Relaxed surfaces of Zn7CdP16 (C2)

Miller indices refer to the conventional cell with roughly a = 7.2 Å, b = 7.2 Å, c = 37.2 Å, beta = 90.1°. A slab's termination, or an adsorbate's site, needn't be the most stable one. Unless it was free, the lattice is the bulk crystal's, which may come from another functional.

A (001) slab (2 Cd, 32 P and 14 Zn atoms), relaxed in r2SCAN+rVV10 with the first 36 atoms held:
48
Lattice="5.0696 0 0 0.001 5.0696 0 0 0 49.6456" pbc="T T F"
Zn 1.723 0.617 11.823
P 3.413 3.998 11.964
P 2.547 2.367 13.195
P 4.992 4.9 13.155
P 4.124 1.462 14.385
Zn 0.746 3.15 14.53
Zn 3.192 0.703 16.394
P 1.505 4.082 16.538
P 2.409 2.504 17.728
P 4.943 4.949 17.768
P 4.04 3.37 18.96
Zn 0.66 1.68 19.101
Zn 3.275 4.293 20.971
P 1.582 0.911 21.109
P 5.063 0.026 22.305
P 2.464 2.529 22.349
P 0.87 3.45 23.49
Zn 4.267 1.773 23.733
Cd 1.931 4.311 25.578
P 3.702 1.025 25.898
P 2.74 2.496 27.146
P 0.146 0.087 27.174
P 1.098 1.632 28.359
Zn 4.475 3.335 28.51
Zn 1.845 0.7 30.373
P 3.541 4.086 30.521
P 2.673 2.451 31.746
P 0.048 4.987 31.713
P 4.25 1.55 32.941
Zn 0.874 3.235 33.083
Zn 3.319 0.79 34.95
P 1.635 4.166 35.092
P 2.535 2.589 36.287
P 0.003 5.033 36.32
P 4.17 3.456 37.513
Zn 0.784 1.761 37.66
P 3.627 0.974 7.218
Zn 2.03 4.39 7.648
P 0.017 0.01 8.614
P 2.641 2.363 8.569
P 0.973 1.551 9.811
Zn 4.358 3.249 9.956
Zn 3.423 4.393 39.524
P 1.705 1.008 39.675
P 2.526 2.683 40.885
P 0.203 5.068 40.878
Cd 4.559 2.042 42.14
P 1.298 3.775 42.289

A (001) slab (2 Cd, 32 P and 14 Zn atoms), relaxed in r2SCAN+rVV10:
48
Lattice="5.0696 0 0 0.001 5.0696 0 0 0 49.6258" pbc="T T F"
P 1.39 3.957 7.156
Zn 2.987 0.539 7.585
P 2.378 2.567 8.505
P 5.001 4.922 8.553
P 4.044 3.381 9.749
Zn 0.661 1.684 9.892
Zn 3.292 4.308 11.763
P 1.598 0.927 11.9
P 0.009 0.042 13.097
P 2.478 2.545 13.142
P 0.885 3.467 14.284
Zn 4.282 1.788 14.526
Cd 1.946 4.325 16.372
P 3.719 1.04 16.692
P 2.755 2.51 17.94
P 0.16 0.101 17.969
P 1.114 1.646 19.153
Zn 4.49 3.348 19.305
Zn 1.859 0.714 21.169
P 3.555 4.098 21.316
P 2.688 2.464 22.543
P 0.062 5.001 22.508
P 4.264 1.563 23.737
Zn 0.888 3.249 23.879
Zn 3.333 0.803 25.746
P 1.648 4.18 25.888
P 2.549 2.604 27.083
P 0.016 5.047 27.118
P 4.183 3.47 28.31
Zn 0.798 1.775 28.457
Zn 3.432 4.405 30.321
P 1.73 1.03 30.473
P 0.185 0.076 31.657
P 2.594 2.671 31.686
P 1.125 3.635 32.934
Cd 4.41 1.861 33.254
Zn 1.873 4.198 35.1
P 3.551 0.8 35.342
P 2.629 2.394 36.484
P 0.127 4.995 36.529
P 1.011 1.514 37.726
Zn 4.392 3.207 37.863
Zn 1.768 0.577 39.734
P 3.465 3.959 39.877
P 2.651 2.293 41.12
P 5.007 4.916 41.073
Zn 0.624 2.903 42.041
P 4.041 1.305 42.47

A (10-2) slab (8 Cd, 128 P and 56 Zn atoms), relaxed in r2SCAN+rVV10:
192
Lattice="7.1702 0 0 0 39.8045 0 0 0 26.4457" pbc="T T F"
P 3.499 8.973 6.967
P 3.344 28.978 7.063
P 0.145 9.051 7.268
P 7.125 28.864 7.314
P 3.499 32.83 7.414
P 7.09 19.008 7.541
P 0.097 38.968 7.511
P 4.046 3.128 7.556
P 3.037 13.144 7.567
P 3.873 22.968 7.56
P 3.604 38.998 7.642
P 3.422 19.039 7.689
P 1.92 37.868 7.712
Zn 5.368 7.935 7.801
P 1.74 17.907 7.774
Zn 5.153 27.786 7.796
P 5.616 35.597 8.008
P 5.39 15.613 8.089
Zn 6.194 2.699 8.205
P 1.938 8.264 8.246
Zn 6.022 22.549 8.218
Cd 1.166 32.419 8.154
Cd 4.302 11.099 8.328
P 1.764 28.12 8.264
Zn 0.939 12.724 8.383
Zn 4.234 30.754 8.43
Zn 2.967 1.298 8.516
Zn 1.844 5.993 8.493
P 6.855 10.775 8.537
Zn 2.785 21.153 8.537
Zn 1.673 25.855 8.455
P 6.64 30.616 8.542
P 0.547 1.004 8.592
P 0.368 20.852 8.62
Zn 5.445 37.845 8.626
Zn 5.27 17.892 8.656
P 3.855 34.51 8.702
P 3.677 4.677 9.011
P 7.123 4.767 9.045
P 3.683 14.61 9.031
P 3.501 24.528 8.998
P 6.955 24.625 9.026
P 0.112 34.621 9.016
P 5.374 6.053 9.15
P 5.198 25.902 9.133
Zn 2.014 35.968 9.121
P 7.085 14.737 9.159
Zn 1.832 16.076 9.262
Zn 1.922 8.849 10.604
P 0.068 10.284 10.619
Zn 1.748 28.713 10.58
P 7.105 30.225 10.64
P 7.167 0.533 10.7
P 3.644 0.559 10.724
P 3.48 20.435 10.749
P 6.999 20.388 10.733
P 3.6 30.176 10.69
P 5.425 39.039 10.722
P 3.748 10.34 10.784
P 5.253 19.093 10.757
P 0.347 24.147 11.138
P 6.946 34.172 11.117
Zn 2.892 4.121 11.205
P 0.507 4.272 11.154
Zn 2.731 24 11.204
Cd 4.423 33.898 11.19
Zn 5.376 7.068 11.303
Zn 4.294 14.127 11.307
P 6.653 14.362 11.253
Zn 5.228 26.947 11.273
P 1.956 36.947 11.365
P 1.796 17.035 11.488
P 5.494 9.37 11.619
P 5.35 29.255 11.582
Zn 1.667 19.358 11.826
Zn 0.701 32.133 11.841
Zn 1.822 39.264 11.774
Zn 6.481 2.421 11.943
Cd 0.824 12.359 11.894
Zn 6.324 22.303 11.948
P 3.071 31.919 11.924
P 4.096 2.275 11.98
P 3.344 12.1 12.027
P 3.94 22.161 11.99
P 0.185 36.029 12.221
P 7.057 25.898 12.339
P 0.044 6.02 12.357
P 3.541 6.061 12.396
P 1.805 7.371 12.435
P 0.041 16.144 12.424
P 3.388 25.952 12.378
P 1.645 27.251 12.411
P 3.721 36.048 12.362
P 3.561 16.092 12.451
Zn 5.544 37.546 12.519
Zn 5.372 17.637 12.583
Zn 5.544 10.037 13.927
Zn 5.372 29.946 13.863
P 1.805 0.407 14.011
P 3.541 1.718 14.05
P 1.645 20.332 14.035
P 0.041 31.44 14.022
P 3.561 31.491 13.995
P 0.044 1.759 14.089
P 3.721 11.536 14.083
P 3.388 21.632 14.068
P 7.057 21.685 14.107
P 0.185 11.554 14.225
P 3.344 35.483 14.419
Zn 6.481 5.357 14.503
P 4.096 5.504 14.465
P 3.071 15.664 14.522
Zn 6.324 25.281 14.497
P 3.94 25.423 14.456
Zn 0.701 15.45 14.604
Zn 1.667 28.225 14.62
Cd 0.824 35.224 14.552
Zn 1.822 8.319 14.672
P 5.494 38.213 14.827
P 5.35 18.328 14.864
P 1.796 30.548 14.958
Zn 5.376 0.711 15.143
P 1.956 10.636 15.081
Zn 4.294 33.456 15.138
Zn 2.892 3.658 15.241
Zn 5.228 20.637 15.173
Zn 2.731 23.583 15.242
P 6.653 33.221 15.192
P 0.507 3.507 15.292
P 6.946 13.411 15.329
Cd 4.423 13.685 15.256
P 0.347 23.437 15.307
P 3.644 7.22 15.722
P 7.167 7.245 15.746
P 5.425 8.544 15.723
P 3.48 27.149 15.697
P 6.999 27.195 15.713
P 5.253 28.49 15.688
P 3.748 37.243 15.662
P 3.6 17.407 15.756
P 7.105 17.359 15.805
P 0.068 37.299 15.827
Zn 1.922 38.734 15.841
Zn 1.748 18.87 15.866
Zn 1.832 31.508 17.183
P 5.374 1.726 17.296
Zn 2.014 11.615 17.324
P 5.198 21.681 17.312
P 7.085 32.846 17.287
P 7.123 3.012 17.4
P 3.677 3.102 17.435
P 0.112 12.962 17.43
P 6.955 22.958 17.42
P 3.501 23.055 17.448
P 3.683 32.973 17.415
P 3.855 13.074 17.744
Zn 5.445 9.738 17.82
P 0.368 26.732 17.826
Zn 5.27 29.691 17.79
Zn 2.967 6.481 17.93
P 0.547 6.774 17.854
P 6.64 16.967 17.904
Zn 2.785 26.431 17.909
P 6.855 36.808 17.909
Zn 1.844 1.786 17.953
Zn 4.234 16.829 18.016
Zn 1.673 21.728 17.991
Zn 0.939 34.859 18.062
Cd 4.302 36.484 18.118
Zn 6.194 5.079 18.24
P 1.764 19.464 18.181
Zn 6.022 25.034 18.228
P 1.938 39.319 18.2
Cd 1.166 15.164 18.291
P 5.616 11.986 18.438
P 5.39 31.97 18.357
Zn 5.153 19.798 18.649
Zn 5.368 39.649 18.645
P 1.92 9.715 18.734
P 1.74 29.676 18.672
P 3.604 8.585 18.804
P 3.422 28.545 18.757
P 4.046 4.65 18.89
P 0.097 8.616 18.935
P 3.873 24.615 18.886
P 7.09 28.575 18.904
P 3.037 34.439 18.879
P 3.499 14.754 19.032
P 7.125 18.719 19.131
P 0.145 38.532 19.178
P 3.344 18.605 19.383
P 3.499 38.61 19.479

A (10-2) slab (8 Cd, 128 P and 56 Zn atoms), relaxed in r2SCAN+rVV10:
192
Lattice="7.1702 0 0 0 39.8045 0 0 0 26.4457" pbc="T T F"
P 3.465 28.915 6.984
P 3.454 9.117 7.081
P 0.073 28.793 7.175
P 0.029 39.301 7.3
P 0.104 9.188 7.402
P 3.99 3.351 7.477
P 3.924 22.905 7.541
P 3.501 39.212 7.481
P 7.126 18.962 7.605
P 1.794 38.119 7.56
P 3.012 13.166 7.693
P 3.454 18.994 7.735
Zn 5.274 27.691 7.68
Zn 5.324 8.058 7.878
P 1.772 17.864 7.862
P 5.615 35.885 8.06
Zn 6.107 2.896 8.179
P 5.381 15.591 8.232
Zn 6.062 22.496 8.222
P 1.853 28.036 8.168
P 3.762 34.943 8.224
Zn 2.939 1.519 8.44
P 1.899 8.392 8.363
Zn 1.745 25.785 8.37
Zn 4.363 30.528 8.408
P 6.735 30.502 8.435
Cd 1.225 32.352 8.369
Zn 5.411 38.201 8.411
P 0.5 1.229 8.534
Zn 1.8 6.126 8.545
Cd 4.252 11.157 8.543
Zn 0.93 12.751 8.534
P 3.672 32.892 8.545
Zn 2.835 21.122 8.564
P 6.801 10.852 8.734
Zn 5.296 17.881 8.727
P 0.413 20.816 8.659
P 0.097 34.672 8.777
Zn 1.851 36.218 8.917
P 3.62 4.811 9.045
P 3.554 24.477 8.978
P 7.022 24.575 8.992
P 7.066 4.914 9.076
P 5.265 25.856 9.071
P 5.315 6.19 9.223
P 3.672 14.604 9.183
P 7.079 14.75 9.312
Zn 1.829 16.078 9.388
Zn 1.788 28.601 10.474
P 3.6 0.64 10.619
P 7.14 0.622 10.613
P 3.622 30.078 10.641
P 7.148 30.129 10.554
P 5.396 39.134 10.594
Zn 1.889 8.896 10.733
P 0.036 10.325 10.803
P 5.291 19.086 10.813
P 3.517 20.423 10.793
P 7.037 20.379 10.776
P 6.942 34.166 10.889
P 3.708 10.395 11.006
Cd 4.416 33.8 11.046
P 0.408 24.11 11.109
Zn 2.854 4.184 11.199
P 0.466 4.338 11.159
Zn 2.792 23.972 11.176
Zn 5.279 26.876 11.212
P 1.905 36.984 11.204
Zn 5.33 7.121 11.406
P 6.647 14.371 11.403
Zn 4.285 14.145 11.454
P 5.393 29.186 11.517
P 1.785 17.055 11.599
Zn 0.706 32.084 11.696
Zn 1.79 39.312 11.66
P 5.462 9.41 11.809
P 3.077 31.843 11.842
P 4.048 2.319 11.931
Zn 6.437 2.475 11.906
Zn 1.698 19.381 11.896
P 3.986 22.158 12.018
Zn 6.367 22.305 11.968
P 0.144 36.019 12.021
Cd 0.808 12.382 12.087
P 3.696 36.015 12.11
P 3.329 12.148 12.269
P 3.437 25.926 12.343
P 7.105 25.857 12.306
Zn 5.5 37.545 12.32
P 0 6.039 12.422
P 1.688 27.214 12.357
P 3.502 6.078 12.465
P 1.765 7.384 12.536
P 3.569 16.143 12.537
P 0.043 16.154 12.561
Zn 5.396 17.674 12.662
Zn 5.396 29.909 13.784
P 1.765 0.394 13.91
P 0.043 31.429 13.885
P 3.569 31.441 13.909
P 0 1.739 14.023
P 3.502 1.701 13.981
Zn 5.5 10.038 14.126
P 1.688 20.369 14.089
P 3.437 21.657 14.103
P 7.105 21.727 14.14
P 3.329 35.436 14.177
P 3.696 11.568 14.336
P 0.144 11.564 14.424
P 3.986 25.425 14.428
Cd 0.808 35.201 14.359
Zn 6.437 5.304 14.54
P 4.048 5.46 14.515
Zn 6.367 25.278 14.478
Zn 1.698 28.202 14.55
P 3.077 15.74 14.604
P 5.462 38.173 14.637
Zn 1.79 8.271 14.786
Zn 0.706 15.499 14.75
P 1.785 30.528 14.847
P 5.393 18.398 14.928
Zn 5.33 0.657 15.04
P 6.647 33.212 15.042
Zn 4.285 33.438 14.992
Zn 2.854 3.594 15.247
P 1.905 10.599 15.242
Zn 5.279 20.708 15.234
P 0.466 3.441 15.287
P 0.408 23.473 15.337
Zn 2.792 23.611 15.27
Cd 4.416 13.783 15.4
P 3.708 37.188 15.44
P 6.942 13.417 15.557
P 5.291 28.498 15.633
P 0.036 37.258 15.643
P 3.517 27.16 15.653
P 7.037 27.204 15.67
Zn 1.889 38.687 15.713
P 3.6 7.138 15.827
P 7.14 7.157 15.832
P 3.622 17.505 15.805
P 5.396 8.449 15.852
P 7.148 17.454 15.892
Zn 1.788 18.983 15.971
Zn 1.829 31.505 17.057
P 7.079 32.834 17.134
P 5.315 1.589 17.222
P 3.672 32.979 17.263
P 7.066 2.865 17.37
P 3.62 2.968 17.401
P 5.265 21.727 17.374
Zn 1.851 11.365 17.528
P 7.022 23.008 17.454
P 3.554 23.106 17.468
P 0.097 12.911 17.669
Zn 5.296 29.702 17.718
P 6.801 36.731 17.712
P 0.413 26.767 17.787
Zn 1.8 1.652 17.901
P 0.5 6.55 17.911
P 3.672 14.692 17.901
Zn 2.835 26.461 17.882
Zn 0.93 34.832 17.912
Cd 4.252 36.426 17.903
Zn 2.939 6.26 18.005
Zn 5.411 9.382 18.035
Zn 4.363 17.056 18.038
P 6.735 17.081 18.011
Cd 1.225 15.231 18.077
Zn 1.745 21.798 18.076
P 1.899 39.191 18.082
P 3.762 12.64 18.221
Zn 6.062 25.087 18.224
P 5.381 31.992 18.214
Zn 6.107 4.883 18.267
P 1.853 19.547 18.278
P 5.615 11.698 18.386
P 1.772 29.719 18.584
Zn 5.324 39.526 18.568
P 3.454 28.589 18.711
Zn 5.274 19.892 18.766
P 7.126 28.622 18.84
P 3.012 34.417 18.753
P 1.794 9.464 18.886
P 3.924 24.678 18.905
P 3.99 4.427 18.969
P 3.501 8.371 18.965
P 0.104 38.395 19.044
P 0.029 8.282 19.146
P 0.073 18.79 19.271
P 3.454 38.466 19.365
P 3.465 18.668 19.461

A (102) slab (8 Cd, 128 P and 56 Zn atoms), relaxed in r2SCAN+rVV10:
192
Lattice="7.1702 0 0 0 39.7617 0 0 0 26.5508" pbc="T T F"
P 3.694 16.779 7.121
P 3.848 36.634 7.108
P 3.452 2.977 7.402
P 7.076 16.849 7.373
P 3.157 22.61 7.411
P 0.056 36.713 7.375
P 0.109 26.954 7.497
P 7.019 7.13 7.617
P 3.725 26.971 7.561
P 3.512 7.003 7.708
P 3.91 13.074 7.697
P 4.075 32.922 7.713
P 5.168 8.171 7.84
P 5.437 28.019 7.83
Zn 1.861 17.94 7.879
Zn 2.021 37.801 7.855
Cd 1.145 3.553 8.062
P 1.589 10.498 8.12
P 1.761 30.371 8.125
Zn 1.108 23.26 8.192
P 5.268 17.626 8.316
P 5.411 37.492 8.309
Zn 6.072 13.337 8.42
Cd 4.341 24.596 8.384
Zn 6.239 33.194 8.412
Zn 5.502 0.003 8.467
Zn 2.791 15.004 8.531
Zn 5.343 19.901 8.506
Zn 2.953 34.852 8.514
Zn 4.212 4.881 8.562
P 0.382 15.111 8.62
P 6.907 25.096 8.587
P 0.539 34.974 8.615
P 6.615 5.268 8.667
Zn 1.708 8.21 8.698
Zn 1.918 28.065 8.654
P 3.677 1.375 8.835
P 0.21 1.255 8.984
P 0.069 21.156 9.016
P 3.513 21.223 9.037
P 1.987 0.007 9.077
P 3.289 11.509 9.065
P 3.476 31.342 9.079
P 7.057 11.331 9.212
P 1.81 19.853 9.173
P 0.065 31.198 9.225
Zn 5.13 10.018 9.305
Zn 5.327 29.852 9.305
Zn 5.256 17.055 10.645
Zn 5.408 36.918 10.638
P 7.078 15.567 10.706
P 0.161 25.618 10.693
P 0.068 35.439 10.698
P 0 5.688 10.781
P 3.507 5.656 10.777
P 1.736 7 10.799
P 3.401 15.596 10.783
P 3.698 25.528 10.769
P 1.927 26.876 10.778
P 3.559 35.454 10.765
P 6.937 1.777 11.096
P 6.655 21.589 11.126
Cd 4.412 2.063 11.219
Zn 4.288 21.82 11.224
P 0.318 11.775 11.301
Zn 2.699 11.94 11.341
Zn 1.772 18.84 11.326
P 0.498 31.653 11.311
Zn 2.879 31.803 11.345
Zn 1.962 38.716 11.256
P 5.189 9.056 11.524
P 5.366 28.931 11.536
P 1.82 36.413 11.634
P 1.655 16.534 11.657
Zn 5.51 26.606 11.847
Zn 5.33 6.732 11.861
Zn 6.301 13.691 11.937
Zn 6.473 33.566 11.937
Zn 0.685 3.757 11.99
P 3.914 13.828 12.003
Cd 0.834 23.515 11.968
P 3.352 23.808 12.043
P 4.084 33.7 12
P 3.051 3.974 12.069
P 0.123 0.005 12.283
P 6.948 9.955 12.439
P 3.616 19.851 12.405
P 7.11 19.894 12.399
P 7.126 29.832 12.446
P 5.537 38.41 12.442
P 3.776 39.673 12.437
P 3.427 9.994 12.488
P 5.353 18.537 12.465
P 3.598 29.86 12.497
Zn 1.618 8.464 12.615
Zn 1.787 28.323 12.615
Zn 1.618 15.852 13.936
Zn 1.787 35.755 13.936
P 3.616 4.465 14.145
P 5.353 5.779 14.086
P 3.427 14.322 14.062
P 6.948 14.361 14.112
P 3.776 24.405 14.114
P 5.537 25.668 14.109
P 3.598 34.217 14.054
P 7.126 34.245 14.105
P 7.11 4.422 14.152
P 0.123 24.311 14.268
P 3.352 0.508 14.508
P 3.914 10.488 14.548
P 3.051 20.342 14.481
Cd 0.834 0.801 14.582
Zn 6.301 10.625 14.614
Zn 0.685 20.559 14.561
P 4.084 30.377 14.551
Zn 6.473 30.512 14.614
Zn 5.33 17.584 14.69
Zn 5.51 37.472 14.704
P 1.655 7.782 14.894
P 1.82 27.665 14.916
P 5.189 15.26 15.027
P 5.366 35.147 15.014
Zn 1.772 5.476 15.225
Zn 2.699 12.376 15.21
P 0.318 12.541 15.249
Zn 2.879 32.274 15.206
P 0.498 32.424 15.24
Zn 4.288 2.496 15.327
Cd 4.412 22.253 15.332
Zn 1.962 25.361 15.295
P 6.655 2.727 15.424
P 6.937 22.538 15.455
P 3.401 8.72 15.768
P 7.078 8.749 15.845
P 1.736 17.316 15.752
P 0 18.628 15.77
P 3.507 18.66 15.774
P 3.559 28.624 15.786
P 1.927 37.202 15.773
P 3.698 38.55 15.781
Zn 5.256 7.261 15.906
Zn 5.408 27.16 15.913
P 0.068 28.639 15.852
P 0.161 38.46 15.858
Zn 5.13 14.298 17.245
Zn 5.327 34.226 17.246
P 7.057 12.985 17.339
P 0.065 32.88 17.325
P 1.81 4.463 17.378
P 3.513 3.093 17.513
P 0.069 3.159 17.535
P 3.289 12.807 17.486
P 1.987 24.309 17.474
P 3.476 32.736 17.472
P 0.21 23.061 17.566
P 3.677 22.941 17.716
P 0.382 9.205 17.931
Zn 1.708 16.106 17.852
P 6.615 19.048 17.884
P 0.539 29.103 17.936
Zn 1.918 36.012 17.896
Zn 5.343 4.415 18.045
Zn 2.791 9.312 18.02
Zn 4.212 19.435 17.989
Zn 2.953 29.226 18.037
P 6.907 38.982 17.964
Zn 6.072 10.979 18.131
Zn 5.502 24.313 18.084
Zn 6.239 30.883 18.139
P 5.268 6.69 18.235
P 5.411 26.585 18.242
Cd 4.341 39.481 18.167
Zn 1.108 1.056 18.359
P 1.589 13.818 18.431
P 1.761 33.706 18.426
Cd 1.145 20.763 18.489
Zn 1.861 6.376 18.672
P 5.168 16.145 18.71
Zn 2.021 26.277 18.696
P 5.437 36.058 18.721
P 3.512 17.313 18.843
P 4.075 31.156 18.838
P 3.91 11.242 18.854
P 7.019 17.186 18.934
P 3.725 37.106 18.99
P 3.157 1.706 19.14
P 3.452 21.339 19.149
P 0.109 37.123 19.054
P 7.076 7.467 19.178
P 0.056 27.364 19.176
P 3.694 7.537 19.43
P 3.848 27.444 19.443

A (102) slab (8 Cd, 128 P and 56 Zn atoms), relaxed in r2SCAN+rVV10:
192
Lattice="7.1702 0 0 0 39.7617 0 0 0 26.5508" pbc="T T F"
P 3.645 16.823 7.119
P 3.796 36.676 7.098
P 7.036 16.854 7.323
P 0.015 36.717 7.316
P 3.448 2.986 7.409
P 3.153 22.616 7.42
P 0.118 26.947 7.506
P 7.024 7.129 7.618
P 3.738 26.972 7.563
P 3.521 7.005 7.704
P 5.177 8.173 7.844
P 3.931 13.084 7.784
Zn 1.811 17.99 7.834
P 5.45 28.015 7.847
P 4.1 32.929 7.811
Zn 1.967 37.849 7.8
Cd 1.141 3.56 8.062
P 1.605 10.486 8.135
P 1.779 30.355 8.141
Zn 1.106 23.26 8.208
P 5.248 17.64 8.302
P 5.391 37.502 8.287
Zn 6.112 13.336 8.436
Cd 4.346 24.597 8.39
Zn 6.285 33.188 8.434
Zn 5.497 0.006 8.451
Zn 2.796 15.023 8.497
Zn 5.336 19.909 8.501
Zn 2.956 34.879 8.472
Zn 4.216 4.888 8.567
P 0.39 15.142 8.594
P 6.911 25.095 8.6
P 0.548 35.003 8.58
P 6.615 5.271 8.671
Zn 1.713 8.202 8.702
Zn 1.927 28.054 8.664
P 3.668 1.376 8.83
P 0.191 1.276 8.983
P 0.052 21.175 9.028
P 3.502 21.226 9.044
P 1.961 0.023 9.064
P 3.31 11.478 9.094
P 3.501 31.307 9.108
P 7.075 11.325 9.221
P 1.785 19.866 9.172
P 0.087 31.189 9.237
Zn 5.144 10.009 9.317
Zn 5.347 29.839 9.323
Zn 5.257 17.065 10.623
Zn 5.413 36.926 10.608
P 7.084 15.58 10.685
P 0.163 25.618 10.705
P 0.079 35.449 10.669
P 3.566 35.455 10.737
P 3.505 5.657 10.781
P 7.166 5.691 10.785
P 1.734 7.001 10.807
P 3.404 15.599 10.761
P 3.7 25.527 10.78
P 1.931 26.876 10.792
P 6.921 1.786 11.097
P 6.64 21.598 11.139
Cd 4.397 2.064 11.215
Zn 4.275 21.823 11.231
Zn 1.954 38.724 11.233
P 0.326 11.772 11.312
Zn 1.764 18.846 11.317
P 0.511 31.646 11.325
Zn 2.706 11.932 11.357
Zn 2.891 31.791 11.365
P 5.198 9.054 11.537
P 1.66 16.54 11.644
P 5.381 28.926 11.557
P 1.83 36.419 11.612
Zn 5.327 6.731 11.871
Zn 6.312 13.699 11.917
Zn 5.512 26.601 11.864
Zn 6.489 33.573 11.911
Zn 0.674 3.761 11.993
P 3.923 13.835 11.983
Cd 0.828 23.517 11.983
P 4.098 33.706 11.974
P 3.042 3.975 12.071
P 3.346 23.81 12.055
P 0.116 0.007 12.269
P 3.606 19.852 12.404
P 7.102 19.894 12.395
P 5.531 38.41 12.425
P 3.768 39.67 12.425
P 3.437 9.99 12.507
P 6.955 9.955 12.454
P 5.343 18.538 12.456
P 7.138 29.83 12.468
P 3.612 29.854 12.521
Zn 1.625 8.462 12.628
Zn 1.798 28.318 12.635
Zn 1.625 15.854 13.923
Zn 1.798 35.76 13.915
P 3.437 14.326 14.044
P 3.612 34.224 14.03
P 3.606 4.463 14.147
P 5.343 5.778 14.094
P 6.955 14.361 14.097
P 3.768 24.408 14.126
P 5.531 25.668 14.126
P 7.138 34.248 14.083
P 7.102 4.422 14.155
P 0.116 24.309 14.282
P 3.346 0.506 14.496
P 3.042 20.341 14.48
Cd 0.828 0.799 14.568
P 3.923 10.481 14.568
Zn 6.312 10.617 14.634
Zn 0.674 20.555 14.558
P 4.098 30.372 14.576
Zn 6.489 30.505 14.64
Zn 5.327 17.585 14.68
Zn 5.512 37.477 14.686
P 1.66 7.776 14.907
P 1.83 27.659 14.938
P 5.198 15.262 15.014
P 5.381 35.151 14.994
Zn 1.764 5.47 15.234
Zn 2.706 12.384 15.194
P 0.326 12.544 15.238
Zn 2.891 32.287 15.186
P 0.511 32.432 15.226
Zn 4.275 2.493 15.32
Cd 4.397 22.252 15.336
Zn 1.954 25.354 15.318
P 6.64 2.718 15.411
P 6.921 22.53 15.454
P 1.734 17.315 15.744
P 3.404 8.717 15.789
P 7.166 18.625 15.765
P 3.505 18.659 15.77
P 3.566 28.622 15.814
P 1.931 37.202 15.759
P 0.163 38.459 15.846
P 3.7 38.551 15.771
Zn 5.257 7.251 15.927
P 7.084 8.736 15.866
Zn 5.413 27.151 15.942
P 0.079 28.629 15.881
Zn 5.144 14.307 17.233
Zn 5.347 34.239 17.227
P 7.075 12.991 17.33
P 0.087 32.889 17.314
P 1.785 4.45 17.379
P 3.501 32.77 17.443
P 0.052 3.141 17.523
P 3.502 3.09 17.506
P 3.31 12.838 17.456
P 1.961 24.293 17.487
P 0.191 23.04 17.568
P 3.668 22.94 17.721
Zn 1.713 16.114 17.848
P 6.615 19.045 17.88
Zn 1.927 36.023 17.887
Zn 5.336 4.407 18.05
P 0.39 9.174 17.957
Zn 4.216 19.428 17.984
P 0.548 29.074 17.971
P 6.911 38.983 17.95
Zn 2.796 9.293 18.054
Zn 6.112 10.98 18.114
Zn 5.497 24.31 18.1
Zn 2.956 29.199 18.079
Zn 6.285 30.889 18.117
P 5.248 6.675 18.248
Cd 4.346 39.48 18.161
Zn 1.106 1.055 18.343
P 5.391 26.576 18.264
P 1.605 13.83 18.416
P 1.779 33.723 18.41
Cd 1.141 20.756 18.489
Zn 1.811 6.326 18.717
P 5.177 16.143 18.707
P 4.1 31.149 18.74
P 5.45 36.062 18.704
P 3.931 11.232 18.766
P 3.521 17.311 18.846
Zn 1.967 26.228 18.75
P 7.024 17.187 18.932
P 0.118 37.131 19.045
P 3.738 37.106 18.988
P 3.153 1.7 19.13
P 3.448 21.33 19.142
P 7.036 7.462 19.227
P 0.015 27.361 19.235
P 3.645 7.493 19.432
P 3.796 27.402 19.452
